Relaxed structures: Fm-3m Pd(100) on P-3m1 Ba3MgNb2O9(01-11)

6 cells of Pd(100) on 1 of Ba3MgNb2O9(01-11), with [01-1] along [2-1-10]; the film is strained by +4.7% and +4.5% in the plane and −7.5% along its normal. The learned potential PET-MAD placed the film on the substrate, for up to three pairs of terminations. DFT then relaxed up to 6 Å on each side of the interface, with the rest of the substrate held and the rest of the film rigid, and the same atoms of each slab alone.

The strained slab of Fm-3m Pd(100) alone (Pd36), relaxed in r2SCAN+rVV10:
36
Lattice="5.7618 0 0 2.8809 8.655 0 0 0 22.4" pbc="T T F"
Pd 1.44 1.421 6.751
Pd 4.319 1.422 6.752
Pd 1.441 4.307 6.75
Pd 4.32 4.306 6.75
Pd 4.321 7.19 6.751
Pd 7.2 7.19 6.752
Pd 2.879 2.864 8.532
Pd 5.76 2.863 8.531
Pd 2.88 5.748 8.532
Pd 5.76 5.747 8.533
Pd 2.879 8.633 8.532
Pd 5.759 8.633 8.533
Pd 1.438 1.42 10.311
Pd 4.319 1.42 10.311
Pd 1.438 4.304 10.312
Pd 4.319 4.304 10.312
Pd 4.319 7.19 10.312
Pd 7.2 7.189 10.311
Pd 2.878 2.861 12.096
Pd 5.759 2.861 12.096
Pd 2.878 5.746 12.096
Pd 5.759 5.746 12.096
Pd 2.878 8.631 12.096
Pd 5.759 8.631 12.096
Pd 1.438 1.419 13.88
Pd 4.319 1.419 13.88
Pd 1.438 4.305 13.88
Pd 4.319 4.305 13.88
Pd 4.319 7.19 13.88
Pd 7.2 7.19 13.88
Pd 2.88 2.863 15.656
Pd 5.761 2.863 15.656
Pd 2.88 5.748 15.656
Pd 5.761 5.748 15.656
Pd 2.88 8.633 15.656
Pd 5.761 8.633 15.656

The interface (Ba15Mg5Nb10O45Pd36), relaxed in r2SCAN+rVV10:
111
Lattice="5.7618 0 0 2.8809 8.655 0 0 0 43.2" pbc="T T F"
O 1.377 1.495 6.668
O 4.388 1.495 6.668
O 1.434 4.282 6.658
O 4.33 4.282 6.666
O 4.263 7.087 6.673
O 7.263 7.085 6.676
Mg 5.763 8.623 6.678
Nb 5.764 2.79 6.769
Nb 2.883 5.791 6.788
Ba 2.883 2.836 8.614
Ba 5.764 5.759 8.6
Ba 2.881 8.603 8.602
O 5.764 2.853 8.677
O 2.881 5.711 8.656
O 5.763 8.642 8.758
O 1.435 1.417 10.74
O 4.33 1.419 10.737
O 4.365 4.232 10.732
O 7.159 4.232 10.73
Mg 2.88 5.739 10.744
Nb 5.761 8.548 10.674
Nb 5.761 2.922 10.825
O 4.363 7.24 10.755
O 7.16 7.24 10.757
O 5.762 2.845 12.716
Ba 2.881 2.86 12.781
Ba 5.762 5.746 12.782
O 2.881 5.761 12.847
Ba 2.881 8.63 12.781
O 5.762 8.63 12.781
O 1.48 1.368 14.809
O 4.282 1.368 14.809
Mg 5.762 2.865 14.82
O 1.479 4.361 14.831
O 4.282 4.361 14.831
Nb 2.881 5.677 14.769
O 4.321 7.192 14.82
O 7.202 7.192 14.82
Nb 2.881 0.052 14.871
O 5.762 8.623 16.793
Ba 2.881 2.869 16.859
O 5.762 2.884 16.924
O 2.881 5.754 16.858
Ba 5.762 5.754 16.858
Ba 2.881 8.638 16.858
Nb 5.762 2.8 18.846
O 1.401 1.484 18.908
O 4.36 1.484 18.908
O 1.44 4.315 18.897
O 4.321 4.315 18.897
Nb 2.881 5.83 18.948
O 4.282 7.146 18.886
O 7.241 7.146 18.886
Mg 5.762 8.643 18.897
Ba 2.881 2.866 20.922
O 5.761 2.884 20.939
O 2.881 5.742 20.868
Ba 5.762 5.775 20.934
Ba 2.881 8.64 20.929
O 2.881 0.009 21.023
O 1.429 1.443 22.961
O 4.331 1.442 22.961
Nb 5.762 2.932 23.031
O 4.361 4.266 22.972
O 7.162 4.266 22.972
Mg 2.881 5.753 22.998
O 4.356 7.251 22.989
O 7.168 7.252 22.989
Nb 5.762 8.59 22.974
Ba 2.881 2.943 24.916
Ba 5.762 5.781 24.905
Ba 2.882 8.562 24.909
O 2.88 0.042 24.985
O 5.76 2.852 24.967
O 2.878 5.75 25.214
Pd 2.872 0.008 27.301
Pd 2.872 5.756 27.305
Pd 5.751 2.861 27.366
Pd 2.869 2.869 27.718
Pd 5.749 5.755 27.7
Pd 8.632 8.651 27.708
Pd 1.433 1.424 29.38
Pd 4.308 1.425 29.38
Pd 4.306 4.325 29.371
Pd 7.193 4.323 29.369
Pd 4.312 7.202 29.358
Pd 7.191 7.198 29.359
Pd 2.869 2.877 31.156
Pd 5.751 2.874 31.163
Pd 2.87 5.762 31.161
Pd 5.751 5.762 31.152
Pd 5.752 8.641 31.165
Pd 8.632 8.636 31.155
Pd 1.429 1.431 32.94
Pd 4.31 1.431 32.94
Pd 4.31 4.316 32.94
Pd 7.191 4.316 32.94
Pd 4.31 7.201 32.94
Pd 7.191 7.201 32.94
Pd 2.87 2.874 34.724
Pd 5.751 2.874 34.724
Pd 2.87 5.759 34.724
Pd 5.751 5.759 34.724
Pd 5.751 8.644 34.724
Pd 8.632 8.644 34.724
Pd 1.431 1.432 36.5
Pd 4.312 1.432 36.5
Pd 4.312 4.317 36.5
Pd 7.193 4.317 36.5
Pd 4.312 7.202 36.5
Pd 7.193 7.202 36.5
